Relaxed structures: Ge0.875Sn0.125/Si0.4375Ge0.5625 on Ge0.9Sn0.1(001)

Each layer is strained to the substrate's lattice, and an alloy is one quasirandom cell.

Bulk Si0.4375Ge0.5625, strained in its (001) plane (18 Ge and 14 Si atoms), relaxed in r2SCAN+rVV10:
32
Lattice="8.1162 0 0 0 8.1162 0 0 0 10.8114" pbc="T T T"
Ge 0 4.044 0.648
Si 8.085 0.015 0.676
Ge 4.058 4.076 0.676
Ge 4.089 8.1 0.704
Ge 1.993 8.094 2.033
Si 6.122 8.093 2.032
Ge 2.016 4.082 2.062
Ge 6.1 4.081 2.061
Ge 2.022 2.021 3.438
Ge 6.096 1.988 3.408
Si 1.991 6.097 3.402
Si 6.127 6.125 3.375
Ge 4.066 6.1 4.689
Si 8.11 6.121 4.718
Si 4.067 2.015 4.751
Si 8.109 1.996 4.775
Ge 4.058 0.014 6.11
Ge 4.09 4.043 6.081
Ge 8.085 4.073 6.053
Si 8.115 8.101 6.082
Ge 2.017 4.08 7.444
Si 6.101 4.081 7.441
Si 1.995 8.092 7.417
Si 6.12 8.093 7.415
Si 6.096 6.095 8.728
Ge 1.989 1.988 8.789
Ge 6.127 2.021 8.758
Si 2.019 6.125 8.755
Ge 4.066 2.017 10.133
Ge 4.065 6.101 10.071
Ge 8.108 6.124 10.1
Si 8.107 1.996 10.159

A superlattice of the two layers (70 Ge, 21 Si and 5 Sn atoms), relaxed in r2SCAN:
96
Lattice="8.1162 0 0 0 8.1162 0 0 0 33.5781" pbc="T T T"
Ge 4.081 4.039 0.734
Ge 8.095 4.091 0.693
Ge 8.112 8.079 0.722
Ge 4.066 0.015 0.775
Ge 2.013 4.083 2.079
Ge 2.011 8.087 2.144
Ge 6.106 4.071 2.161
Ge 6.11 8.097 2.17
Ge 1.94 2.056 3.443
Ge 6.185 2.027 3.541
Ge 2.041 6.053 3.561
Ge 6.081 6.082 3.611
Ge 0.054 2.049 4.979
Sn 4.015 2.044 4.979
Ge 0.026 6.065 4.976
Ge 4.037 6.058 5.033
Ge 0.107 8.105 6.343
Ge 0.028 4.068 6.43
Ge 4.044 4.117 6.544
Ge 3.939 8.039 6.457
Sn 6.115 0.053 7.846
Ge 6.128 4.027 7.857
Ge 2.001 4.09 7.936
Ge 1.987 8.079 7.926
Ge 1.948 2.028 9.294
Ge 6.184 2.129 9.37
Ge 2.009 6.084 9.415
Sn 6.09 6.011 9.505
Ge 0.03 2.054 10.836
Sn 4.044 2.054 10.845
Ge 0.109 6.075 10.936
Ge 3.939 6.068 10.959
Ge 0.023 0.008 12.271
Ge 0.052 4.06 12.312
Ge 4.007 4.12 12.432
Ge 4.035 8.057 12.375
Ge 6.127 4.09 13.718
Ge 6.119 8.087 13.706
Ge 1.995 0 13.754
Ge 1.985 4.063 13.825
Ge 6.174 2.026 15.072
Ge 1.937 2.009 15.159
Ge 1.997 6.111 15.209
Ge 6.117 6.094 15.174
Sn 4.079 2.024 16.606
Ge 8.09 1.989 16.608
Ge 4.067 6.096 16.578
Ge 8.104 6.126 16.632
Ge 8.107 4.057 17.987
Si 8.079 8.114 18.017
Ge 4.063 4.16 18.075
Ge 4.094 8.017 18.09
Ge 2.001 4.098 19.426
Ge 6.113 4.1 19.436
Ge 1.982 8.078 19.397
Si 6.13 8.073 19.403
Ge 2.023 2.021 20.793
Ge 6.094 1.987 20.767
Si 1.972 6.097 20.788
Si 6.146 6.127 20.77
Si 4.066 2.015 22.117
Si 8.109 1.994 22.14
Ge 4.064 6.1 22.062
Si 8.111 6.122 22.121
Ge 8.086 4.064 23.438
Ge 4.057 0.016 23.484
Ge 4.09 4.04 23.456
Si 0 8.108 23.466
Ge 2.018 4.075 24.827
Si 6.099 4.077 24.822
Si 1.996 8.094 24.799
Si 6.119 8.095 24.796
Ge 6.126 2.02 26.146
Si 2.02 6.125 26.137
Si 6.096 6.095 26.109
Ge 1.99 1.985 26.178
Ge 4.066 2.013 27.522
Ge 4.065 6.103 27.457
Ge 8.108 6.122 27.488
Si 8.107 1.994 27.551
Si 8.085 0.014 28.883
Ge 0.001 4.042 28.857
Ge 4.057 4.073 28.871
Ge 4.09 8.1 28.91
Ge 1.994 8.093 30.247
Si 6.122 8.093 30.245
Ge 2.024 4.08 30.269
Ge 6.092 4.079 30.262
Ge 6.094 1.991 31.625
Si 2 6.093 31.615
Si 6.118 6.119 31.58
Ge 2.026 2.022 31.657
Ge 4.072 6.101 32.924
Si 8.104 6.093 32.902
Si 4.07 2.013 32.982
Si 8.107 2.02 32.99
